Relaxed structures from a DFT study of interstitial H near the interface of amorphous Al2O3 on amorphous InGaZnO4

They can include metastable forms and reference structures, such as a clean host or a free molecule. Learned potentials proposed many of the starting structures, and made any amorphous part.

A periodic cell (Al52Ga20HIn20O158Zn20, charge -1), relaxed in r2SCAN:
271
Lattice="11 0 0 0 11 0 0 0 25.6374" pbc="T T T"
O 7.564 9.457 0.183
O 0.289 9.911 0.225
Ga 8.269 3.784 0.291
In 2.51 3.878 0.489
O 5.627 7.092 0.563
Zn 6.915 0.208 0.703
Zn 3.515 0.534 0.69
Ga 5.569 5.182 1.027
O 8.933 5.417 0.963
In 9.414 9.111 1.031
O 5.726 3.13 1.127
In 3.54 7.482 1.1
O 1.391 7.713 1.108
In 10.967 6.128 1.161
O 3.74 5.347 1.279
O 9.041 2.767 1.619
O 3.32 9.812 1.594
O 0.31 0.959 1.731
O 3.011 2.163 1.679
Zn 10.956 2.883 1.696
Zn 1.448 9.611 1.852
O 0.894 4.479 2.2
O 5.804 0.219 2.388
Zn 8.094 6.398 2.386
O 9.818 7.551 2.455
H 7.262 7.885 2.53
O 8.77 10.562 2.475
Ga 5.759 2.079 2.571
O 6.337 5.372 2.75
Ga 10.348 0.254 3.13
O 4.29 7.712 3.082
Ga 2.81 2.028 3.496
Zn 8.808 2.946 3.526
O 0.438 9.716 3.523
In 4.223 9.876 3.504
O 1.191 6.744 3.738
O 7.157 2.058 3.758
O 4.587 2.647 3.907
Zn 5.007 4.71 4.003
Ga 1.359 4.894 4.004
Ga 10.815 7.936 3.972
In 6.177 7.395 4.058
O 2.873 0.355 4.204
In 7.342 10.916 4.172
O 1.588 3.025 4.377
O 10.075 1.402 4.509
Zn 3.008 7.094 4.48
O 9.636 4.256 4.581
O 3.236 5.148 4.599
O 5.893 9.438 4.71
O 7.989 6.876 4.97
Zn 1.627 10.114 5.114
O 3.064 8.845 5.242
Ga 5.726 2.444 5.508
O 6.223 4.225 5.494
O 8.727 10.065 5.503
Zn 10.986 3.103 5.623
O 10.629 8.124 5.748
In 8.289 5.019 5.915
O 5.184 6.773 5.912
O 6.711 1.002 5.986
O 0.919 4.984 5.962
In 9.804 0.532 6.488
In 2.787 4.094 6.455
In 8.624 8.226 6.528
O 4.183 2.398 6.618
In 4.631 8.583 6.684
Zn 0.224 6.55 6.797
O 0.835 10.739 6.774
Zn 2.745 0.993 7.091
O 9.802 2.562 7.145
O 1.52 2.553 7.189
Zn 5.685 5.401 7.287
O 4.282 10.577 7.276
O 9.332 6.369 7.418
O 6.866 8.823 7.648
O 1.552 7.642 7.69
In 6.44 10.952 7.727
O 7.449 4.416 7.756
Ga 0.827 9.297 7.962
O 4.062 4.563 8.081
O 8.485 0.401 8.188
In 8.136 2.579 8.526
Ga 4.438 2.735 8.577
O 6.117 1.927 8.705
O 10.12 9.127 8.726
In 0.266 3.052 8.806
O 4.265 8.348 8.832
Zn 8.467 5.552 9.024
O 3.36 1.203 9.114
Ga 3.9 10.218 9.128
O 6.011 6.135 9.206
O 2.029 9.809 9.339
Zn 2.382 7.493 9.39
In 6.314 8.176 9.636
O 10.987 1.183 9.703
O 9.447 3.863 9.666
O 5.71 10.389 9.823
O 1.703 3.945 10.007
In 9.419 10.931 10.042
Zn 1.718 0.54 10.135
Ga 4.735 5.302 10.237
O 8.312 7.125 10.238
Ga 10.016 7.916 10.181
O 4.556 3.442 10.403
O 0.506 6.938 10.436
Zn 6.142 1.279 10.589
O 8.092 1.508 10.604
O 3.283 6.449 10.687
Ga 2.883 3.06 11.192
O 9.77 9.369 11.373
In 1.181 5.352 11.612
O 2.233 1.44 11.728
In 9.233 2.863 11.694
O 3.413 9.344 11.828
Ga 4.253 7.506 11.949
O 5.475 5.923 11.96
Zn 7.549 6.276 11.956
O 5.924 8.483 11.954
O 5.235 1.216 12.25
O 10.998 3.659 12.269
O 8.154 4.533 12.402
Zn 5.021 10.321 12.365
O 2.829 4.296 12.534
O 10.127 1.073 12.781
Ga 0.954 1.278 13.026
Ga 9.812 8.927 13.156
O 8.324 7.722 13.254
Ga 2.303 9.093 13.3
Zn 4.385 4.923 13.377
O 3.292 7.322 13.488
O 0.566 8.267 13.458
Ga 5.931 2.039 13.696
O 0.565 5.608 13.677
O 7.779 2.175 13.792
Ga 6.706 8.423 13.76
O 1.552 10.745 13.875
O 5.878 3.851 14.01
Al 7.773 4.044 14.05
Al 0.073 3.977 14.053
O 6.267 10.175 14.06
O 1.006 2.504 14.355
Al 0.655 6.976 14.685
O 9.505 9.918 14.653
In 9.315 1.052 14.783
O 9.459 3.782 14.848
O 7.49 5.556 15.042
O 3.128 9.216 15.09
O 5.745 7.584 15.21
O 4.139 5.677 15.34
Al 3.67 7.491 15.306
O 5.319 1.433 15.376
Al 1.957 10.432 15.606
O 10.231 7.231 15.672
Al 6.193 10.912 15.66
O 3.084 3.382 15.845
Al 5.841 5.651 15.804
O 2.002 6.763 15.753
Al 1.423 2.503 16.096
O 0.684 4.249 16.137
Al 2.479 5.035 16.086
Al 8.658 6.479 16.052
Al 9.843 8.969 16.142
O 7.827 0.297 16.223
O 2.262 0.973 16.312
Al 4.603 2.735 16.417
O 8.184 8.223 16.366
O 0.509 9.653 16.363
O 10.546 1.851 16.49
Al 9.835 3.558 16.667
O 5.754 4.071 16.769
O 5.54 9.732 16.785
Al 6.507 8.188 16.92
O 8.081 2.788 17.243
O 8.933 5.125 17.197
O 3.979 7.65 17.294
O 6.645 6.359 17.36
Al 7.285 4.303 17.616
O 2.759 10.154 17.728
Al 7.893 1.133 17.774
O 4.304 1.914 17.936
O 2.544 5.196 17.863
Al 4.213 9.293 17.852
Al 2.646 1.032 18.15
O 1.551 2.555 18.07
Al 1.023 9.573 18.068
Al 2.745 6.865 18.328
O 10.321 3.493 18.501
O 10.171 9.075 18.489
O 6.483 0.506 18.648
Al 10.883 1.766 18.622
Al 1.149 4.292 18.606
O 1.377 7.934 18.556
O 6.735 8.475 18.705
O 0.864 0.182 18.825
O 9.317 0.788 18.752
O 0.112 5.736 18.858
Al 7.197 6.762 19.138
Al 9.456 5.03 19.199
Al 10.694 7.42 19.249
O 7.466 4.72 19.327
O 8.937 6.821 19.323
Al 5.12 1.486 19.477
O 4.555 9.32 19.64
Al 9.475 10.269 19.634
Al 6.379 9.939 19.791
O 3.338 0.872 19.897
O 3.451 6.726 19.95
O 1.842 4.235 20.335
O 5.942 6.361 20.34
O 0.427 1.891 20.439
O 5.998 2.772 20.452
O 7.994 10.142 20.504
Al 0.963 0.179 20.709
Al 6.149 4.596 20.778
Al 4.842 7.735 20.752
O 2.058 9.739 20.835
O 5.566 0.322 20.881
O 9.765 4.694 20.931
Al 3.749 10.444 20.949
Al 2.937 5.449 21.046
O 0.108 7.458 20.98
O 10.442 10.328 21.065
Al 1.271 2.984 21.463
O 6.204 8.745 21.456
O 4.361 4.526 21.601
Al 6.591 1.626 21.822
Al 0.049 5.768 21.803
Al 1.661 8.157 21.763
O 3.607 8.24 22.004
Al 7.586 9.589 22.136
O 1.819 6.259 22.151
O 8.257 2.309 22.253
O 7.184 4.824 22.292
Al 8.869 4.169 22.379
O 0.985 0.447 22.524
O 2.669 2.435 22.475
O 0.408 3.947 22.636
O 3.852 10.912 22.759
Al 4.122 3.342 22.901
Al 10.6 10.218 22.863
O 6.97 0.07 23.005
O 9.054 9.052 22.985
O 5.588 2.365 23.117
O 9.777 5.923 23.078
Al 2.452 0.841 23.299
O 0.768 8.845 23.258
O 5.007 6.389 23.508
Al 4.134 7.861 23.629
Al 6.559 5.724 23.698
Al 5.332 10.78 23.741
Al 9.264 7.437 23.769
Al 8.685 1.701 23.884
O 9.988 0.516 24.183
O 9.285 3.529 24.202
O 7.562 7.126 24.191
O 5.353 9.075 24.234
Al 0.07 3.928 24.333
O 4.016 3.431 24.666
O 2.822 8.019 24.753
O 2.128 0.557 24.963
Al 5.679 2.579 25.004
Al 1.044 8.383 25
O 6.645 4.55 25.076
O 5.172 0.754 25.228
O 7.482 1.912 25.187
O 0.972 5.141 25.198
O 10.267 7.671 25.207
Al 6.539 8.181 25.207
O 0.558 2.581 25.362
Al 0.421 0.743 25.515

A periodic cell (Al52Ga20HIn20O158Zn20, charge +1), relaxed in r2SCAN:
271
Lattice="11 0 0 0 11 0 0 0 25.6374" pbc="T T T"
O 0.303 9.98 0.25
O 7.538 9.405 0.328
In 2.314 3.886 0.486
Zn 6.887 0.21 0.628
Ga 7.914 3.77 0.628
Zn 3.604 0.547 0.711
O 5.677 7.028 0.653
O 6.058 3.179 1.099
O 8.844 5.326 1.126
O 3.631 5.418 1.091
In 9.425 9.155 1.14
In 10.871 6.18 1.178
In 3.52 7.568 1.187
O 1.348 7.761 1.164
O 3.111 2.264 1.591
Zn 10.764 2.96 1.6
O 3.334 9.789 1.571
O 0.354 1.068 1.718
O 8.902 2.647 1.709
Zn 1.461 9.696 1.851
O 5.603 0.34 2.135
O 0.796 4.484 2.2
H 6.103 6.301 2.195
Ga 5.814 2.103 2.536
O 9.681 7.551 2.597
O 8.838 10.577 2.622
O 6.424 5.88 3.038
Zn 8.482 5.896 3.002
Ga 10.421 0.372 3.131
O 4.394 7.771 3.135
Ga 2.894 2.074 3.396
In 4.376 9.958 3.432
O 0.442 9.774 3.523
Zn 8.805 2.874 3.637
O 1.145 6.754 3.715
O 4.637 2.758 3.83
O 7.107 1.992 3.857
Zn 5.028 4.769 3.983
Ga 1.332 4.894 3.962
Ga 10.822 8 4.011
O 2.953 0.386 4.067
O 1.679 3.017 4.344
O 9.264 4.602 4.268
Zn 2.957 7.161 4.343
O 10.06 1.522 4.499
O 3.221 5.213 4.526
In 6.107 7.523 4.521
O 6.141 9.58 4.46
In 7.652 10.994 4.457
Zn 1.695 10.221 5.012
O 7.992 7.024 5.173
O 3.065 8.882 5.178
Ga 5.771 2.429 5.488
O 6.217 4.25 5.49
Zn 0.115 2.829 5.637
O 0.816 4.849 5.85
O 10.77 8.107 5.814
O 8.958 10.164 5.838
In 8.283 5.064 6.013
O 6.756 1.027 6.147
O 5.052 6.826 6.182
In 2.784 3.986 6.293
O 4.155 2.287 6.515
Zn 0.341 6.468 6.74
In 8.802 8.265 6.779
O 1 10.708 6.761
In 3.91 8.304 7.021
In 9.958 0.474 7.09
Zn 2.776 0.885 7.093
O 1.487 2.493 7.147
O 9.724 2.594 7.115
Zn 5.63 5.375 7.413
O 9.484 6.254 7.444
O 4.228 10.39 7.395
O 1.846 7.569 7.617
O 7.414 4.463 7.816
O 7.02 8.812 7.839
Ga 0.9 9.167 7.814
In 6.387 10.848 7.809
O 3.955 4.481 7.961
O 8.381 0.392 8.512
In 8.023 2.576 8.54
Ga 4.351 2.716 8.508
O 10.186 8.937 8.481
O 6.012 1.914 8.673
In 0.235 3.094 8.756
O 3.283 1.183 9.094
Zn 8.541 5.537 9.055
O 4.211 8.314 9.131
O 10.866 1.031 9.268
O 5.903 6.086 9.304
O 1.955 9.719 9.324
Ga 3.866 10.208 9.298
O 9.446 3.851 9.648
Zn 2.247 7.582 9.62
In 6.312 8.133 9.684
Zn 1.566 0.515 9.958
O 1.651 3.909 10.002
O 5.635 10.444 9.97
Ga 9.989 7.956 10.079
O 8.315 7.104 10.221
O 4.491 3.403 10.367
Ga 4.681 5.263 10.379
O 0.469 6.949 10.399
In 9.321 0.24 10.483
Zn 5.96 1.45 10.596
O 7.895 1.786 10.695
O 3.173 6.364 10.792
Ga 2.829 2.981 11.164
O 9.742 9.378 11.279
O 2.074 1.369 11.577
In 1.203 5.34 11.611
In 9.146 3.083 11.697
O 3.399 9.334 11.793
O 5.402 5.9 12.047
Zn 7.481 6.37 11.977
Ga 4.213 7.488 11.979
O 5.913 8.43 11.974
O 5.126 1.237 12.289
O 10.968 3.672 12.281
Zn 5.064 10.316 12.254
O 10.063 1.023 12.445
O 8.088 4.658 12.461
O 2.799 4.164 12.55
Ga 0.866 1.232 12.928
Ga 9.798 8.918 13.073
O 8.297 7.769 13.242
Ga 2.285 9.117 13.276
Zn 4.323 4.837 13.429
O 0.537 8.269 13.395
O 3.225 7.353 13.498
O 0.587 5.605 13.646
Ga 5.924 2.009 13.705
O 7.789 2.189 13.759
Ga 6.68 8.45 13.793
O 1.476 10.74 13.834
O 5.859 3.816 14.032
Al 0.048 3.989 14.082
Al 7.715 4.076 14.081
O 6.258 10.206 14.052
O 0.793 2.375 14.326
O 9.498 9.992 14.53
Al 0.639 6.989 14.635
In 9.295 1.103 14.775
O 9.405 3.811 14.843
O 7.434 5.581 15.064
O 3.062 9.237 15.085
O 5.708 7.606 15.22
O 4.096 5.685 15.32
Al 3.612 7.51 15.308
O 5.325 1.444 15.398
O 10.184 7.261 15.578
Al 1.876 10.438 15.581
O 1.951 6.77 15.747
Al 6.184 10.921 15.669
O 3.035 3.366 15.776
Al 5.789 5.695 15.828
O 0.652 4.235 16.004
Al 2.429 5.027 16.042
Al 8.635 6.499 16.035
Al 9.79 9.005 16
Al 1.361 2.483 16.055
O 7.834 0.292 16.22
O 2.203 0.968 16.287
O 8.159 8.262 16.32
Al 4.566 2.754 16.398
O 0.417 9.684 16.359
O 10.489 1.864 16.489
Al 9.786 3.568 16.665
O 5.703 4.105 16.785
O 5.51 9.746 16.788
Al 6.491 8.215 16.92
O 8.05 2.811 17.211
O 8.931 5.156 17.188
O 3.939 7.658 17.259
O 6.639 6.387 17.368
Al 7.265 4.333 17.591
O 2.696 10.155 17.721
Al 7.89 1.153 17.767
O 2.493 5.188 17.814
Al 4.156 9.303 17.823
O 4.245 1.914 17.907
O 1.508 2.567 18.036
Al 2.592 1.029 18.126
Al 0.946 9.579 18.071
Al 2.695 6.863 18.279
O 10.302 3.514 18.498
O 1.339 7.934 18.529
O 6.467 0.532 18.628
O 10.173 9.096 18.6
Al 10.866 1.79 18.657
Al 1.165 4.285 18.654
O 6.749 8.497 18.696
O 0.84 0.202 18.838
O 9.296 0.832 18.782
O 0.132 5.728 18.95
Al 7.204 6.79 19.133
Al 9.46 5.037 19.223
O 7.464 4.703 19.311
O 8.937 6.812 19.342
Al 10.688 7.436 19.294
Al 5.076 1.496 19.433
O 4.54 9.323 19.612
Al 9.472 10.316 19.677
Al 6.375 9.957 19.758
O 3.283 0.881 19.887
O 3.448 6.738 19.882
O 1.955 4.197 20.311
O 5.932 6.365 20.306
O 5.926 2.769 20.428
O 0.46 1.927 20.466
O 7.971 10.171 20.509
Al 0.989 0.195 20.72
Al 6.124 4.588 20.689
Al 4.83 7.749 20.682
O 5.512 0.311 20.837
O 2.072 9.714 20.866
Al 3.742 10.463 20.918
O 9.762 4.683 20.975
Al 2.953 5.487 21.011
O 0.084 7.476 21.025
O 10.443 10.394 21.103
O 6.206 8.713 21.441
Al 1.362 2.994 21.482
O 4.395 4.625 21.635
Al 6.527 1.554 21.789
Al 0.071 5.77 21.845
Al 1.649 8.149 21.788
O 3.661 8.121 22.032
O 8.21 2.157 22.141
O 1.85 6.292 22.118
Al 7.583 9.569 22.122
Al 8.776 3.909 22.2
O 7.214 4.802 22.153
O 1.04 0.459 22.534
O 2.757 2.444 22.525
O 0.587 4.045 22.619
O 3.845 10.846 22.751
Al 4.175 3.405 22.892
Al 10.621 10.254 22.884
O 6.892 0.008 22.972
O 9.063 9.092 22.999
O 5.602 2.396 23.083
O 9.988 6 23.236
Al 2.501 0.842 23.317
O 0.762 8.849 23.308
Al 6.743 5.727 23.555
Al 4.134 7.821 23.67
Al 5.312 10.695 23.73
Al 8.755 1.744 23.844
O 5.058 6.284 23.81
Al 9.344 7.503 23.793
O 9.291 3.499 23.918
O 7.605 7.153 24.142
O 10.031 0.544 24.174
Al 10.946 4.127 24.231
O 5.365 9.003 24.285
O 4.161 3.663 24.695
O 2.826 7.987 24.795
Al 5.801 2.548 24.925
O 6.684 4.508 24.867
O 2.162 0.673 24.996
O 5.157 0.791 25.124
O 7.53 1.853 25.121
Al 1.039 8.41 25.054
O 0.888 5.237 25.222
O 0.471 2.708 25.319
O 10.217 7.746 25.319
Al 6.579 8.129 25.259
Al 0.438 0.826 25.497
Ga 5.023 5.305 25.543

A periodic cell (Al52Ga20HIn20O158Zn20, charge +1), relaxed in r2SCAN:
271
Lattice="11 0 0 0 11 0 0 0 25.6374" pbc="T T T"
O 7.544 9.426 0.125
O 0.215 9.933 0.198
Ga 8.328 3.73 0.308
In 2.572 3.99 0.473
Zn 6.888 0.166 0.657
Zn 3.541 0.573 0.683
O 6.511 6.978 0.845
H 7.444 6.663 0.938
In 9.358 9.072 1.027
O 8.822 5.385 1.131
O 3.898 5.509 1.141
In 10.86 6.13 1.146
O 5.81 3.211 1.209
Ga 5.714 5.175 1.167
In 3.334 7.535 1.152
O 1.252 7.76 1.151
O 3.05 2.249 1.638
O 9.169 2.718 1.608
O 3.297 9.806 1.569
O 0.412 0.926 1.73
Zn 0.081 2.868 1.658
Zn 1.41 9.799 1.812
O 0.939 4.514 2.16
O 5.769 0.253 2.317
O 8.776 10.578 2.436
O 9.637 7.524 2.539
Ga 5.809 2.073 2.601
O 6.356 5.443 2.968
O 4.323 7.672 2.996
Ga 10.343 0.284 3.089
Zn 8.467 5.797 3.1
Ga 2.832 2.024 3.442
Zn 8.865 2.846 3.509
O 0.393 9.731 3.499
In 4.284 9.866 3.452
O 1.118 6.73 3.703
O 7.204 2.006 3.785
O 4.599 2.623 3.916
Ga 10.776 7.971 3.946
Ga 1.335 4.878 3.97
O 2.883 0.331 4.083
Zn 5.011 4.623 4.122
In 7.391 10.871 4.14
O 1.587 3 4.329
O 9.392 4.492 4.306
Zn 2.947 7.085 4.304
In 6.043 7.272 4.28
O 6.047 9.325 4.389
O 10.098 1.437 4.489
O 3.209 5.148 4.561
O 7.934 6.804 5
Zn 1.626 10.164 5.029
O 3.014 8.824 5.093
O 8.767 10.048 5.507
Ga 5.642 2.34 5.573
Zn 0.074 2.971 5.646
O 6.195 4.114 5.617
O 10.646 8.094 5.745
O 6.505 0.798 5.908
O 0.844 4.914 5.885
In 8.313 4.9 6.032
O 5.028 6.779 6.092
In 2.745 4.036 6.41
In 9.768 0.545 6.512
O 4.058 2.291 6.601
In 8.675 8.205 6.6
Zn 0.292 6.536 6.742
O 0.839 10.732 6.717
In 3.892 8.283 6.941
O 9.634 2.657 6.984
Zn 2.663 0.906 7.141
O 1.42 2.524 7.171
O 4.115 10.378 7.321
Zn 5.64 5.377 7.4
O 9.417 6.272 7.4
O 1.75 7.68 7.592
In 6.34 10.79 7.682
O 7.011 8.768 7.775
O 7.414 4.449 7.862
Ga 0.805 9.284 7.9
O 3.977 4.491 8.022
O 8.412 0.408 8.156
In 8.056 2.553 8.536
O 6.042 1.867 8.614
Ga 4.372 2.699 8.565
O 10.099 9.02 8.59
In 0.228 3.05 8.823
O 3.294 1.156 9.122
Zn 8.553 5.516 9.063
O 4.18 8.308 9.052
Ga 3.851 10.199 9.232
O 5.892 6.109 9.274
O 1.929 9.747 9.354
O 10.928 1.081 9.465
Zn 2.243 7.576 9.571
O 9.435 3.797 9.659
In 6.297 8.134 9.662
O 5.685 10.38 9.803
O 1.692 3.891 10.008
In 9.329 10.946 10.027
Zn 1.612 0.501 10.117
Ga 9.981 7.902 10.124
O 8.306 7.074 10.229
O 4.529 3.405 10.381
Ga 4.682 5.274 10.358
O 0.472 6.905 10.355
Zn 6.076 1.265 10.542
O 8.029 1.528 10.584
O 3.187 6.397 10.77
Ga 2.872 2.996 11.198
O 9.755 9.367 11.292
In 1.2 5.321 11.6
O 2.157 1.391 11.686
In 9.168 2.855 11.744
O 3.393 9.364 11.798
O 5.429 5.923 12.023
Zn 7.523 6.292 11.979
Ga 4.223 7.506 11.965
O 5.901 8.477 11.957
O 5.205 1.218 12.231
O 10.95 3.671 12.259
O 8.111 4.548 12.398
Zn 5.006 10.321 12.389
O 2.837 4.225 12.537
O 10.1 1.046 12.721
Ga 0.917 1.266 13.022
Ga 9.801 8.948 13.102
O 8.309 7.755 13.219
Ga 2.293 9.123 13.295
Zn 4.348 4.889 13.436
O 0.55 8.281 13.396
O 3.257 7.368 13.498
O 0.596 5.615 13.638
Ga 5.93 2.035 13.672
O 7.788 2.187 13.741
Ga 6.697 8.441 13.767
O 1.528 10.753 13.88
O 5.871 3.836 14.02
Al 0.061 3.999 14.052
Al 7.744 4.068 14.057
O 6.255 10.196 14.058
O 0.968 2.501 14.333
Al 0.66 6.996 14.635
O 9.496 9.941 14.6
In 9.312 1.072 14.77
O 9.435 3.81 14.838
O 7.469 5.588 15.043
O 3.134 9.255 15.087
O 5.744 7.62 15.224
O 4.13 5.712 15.335
Al 3.652 7.527 15.314
O 5.321 1.456 15.364
O 10.223 7.249 15.606
Al 1.954 10.455 15.611
O 1.983 6.796 15.74
Al 6.188 10.938 15.661
O 3.075 3.414 15.816
Al 5.829 5.709 15.827
Al 8.662 6.5 16.035
Al 1.414 2.528 16.071
O 0.671 4.274 16.075
Al 2.456 5.064 16.073
Al 9.844 8.985 16.075
O 7.829 0.327 16.212
O 2.254 1.003 16.297
Al 4.604 2.776 16.392
O 8.197 8.248 16.361
O 0.493 9.673 16.352
O 10.535 1.877 16.474
Al 9.829 3.585 16.658
O 5.747 4.117 16.773
O 5.548 9.766 16.803
Al 6.524 8.229 16.932
O 8.08 2.83 17.239
O 8.94 5.163 17.198
O 3.97 7.679 17.293
O 6.645 6.402 17.378
Al 7.282 4.345 17.617
O 2.752 10.18 17.714
Al 7.909 1.171 17.761
O 2.531 5.222 17.848
O 4.301 1.95 17.913
Al 4.206 9.321 17.851
Al 2.645 1.064 18.126
O 1.551 2.587 18.052
Al 1.005 9.592 18.058
Al 2.742 6.887 18.328
O 10.333 3.524 18.492
O 10.187 9.101 18.519
O 6.494 0.569 18.649
Al 10.894 1.795 18.625
Al 1.176 4.309 18.639
O 1.382 7.962 18.566
O 9.327 0.824 18.749
O 6.751 8.52 18.721
O 0.879 0.205 18.823
O 0.143 5.752 18.925
Al 7.214 6.805 19.146
Al 9.47 5.054 19.199
O 7.462 4.758 19.335
O 8.954 6.843 19.329
Al 10.704 7.452 19.267
Al 5.119 1.554 19.455
Al 9.489 10.306 19.633
O 4.568 9.37 19.651
Al 6.394 10.005 19.774
O 3.336 0.924 19.885
O 3.471 6.757 19.943
O 1.932 4.237 20.344
O 0.466 1.917 20.435
O 5.968 6.425 20.375
O 5.941 2.853 20.47
O 8.002 10.186 20.503
Al 1.002 0.198 20.699
Al 4.85 7.794 20.748
Al 6.175 4.661 20.786
O 5.576 0.392 20.874
O 9.763 4.701 20.931
O 2.12 9.754 20.884
Al 3.785 10.532 20.934
O 0.104 7.492 21.002
Al 2.962 5.501 21.069
O 10.472 10.365 21.053
Al 1.325 2.991 21.463
O 6.185 8.814 21.511
Al 6.589 1.692 21.81
O 4.404 4.689 21.764
Al 0.064 5.769 21.773
Al 1.665 8.162 21.778
O 3.636 8.122 22.075
Al 7.602 9.644 22.132
O 8.25 2.365 22.246
O 1.808 6.272 22.152
O 7.179 4.868 22.314
Al 8.878 4.204 22.387
O 1.014 0.471 22.521
O 2.718 2.447 22.492
O 0.451 3.955 22.621
Al 10.614 10.261 22.843
O 3.883 10.923 22.761
Al 4.146 3.372 22.928
O 7.003 0.129 23.02
O 9.083 9.111 22.96
O 5.607 2.393 23.137
O 9.83 5.92 23.074
Al 2.479 0.847 23.306
O 0.749 8.853 23.27
Al 9.341 7.479 23.675
Al 4.117 7.989 23.729
Al 6.615 5.733 23.753
Al 5.361 10.876 23.757
Al 8.672 1.711 23.861
O 9.999 0.558 24.149
O 5.206 6.689 24.119
O 7.658 7.148 24.052
O 9.312 3.55 24.208
Al 0.102 3.937 24.311
O 5.308 9.199 24.362
O 4.066 3.505 24.69
O 2.764 8.062 24.814
O 2.139 0.527 24.966
Al 5.735 2.669 25.029
Al 0.969 8.417 25.017
O 6.693 4.519 25.08
Al 6.55 8.115 25.052
O 5.185 0.854 25.24
O 7.513 1.942 25.211
O 0.966 5.168 25.212
O 10.228 7.653 25.207
O 0.597 2.587 25.335
Al 0.418 0.758 25.463
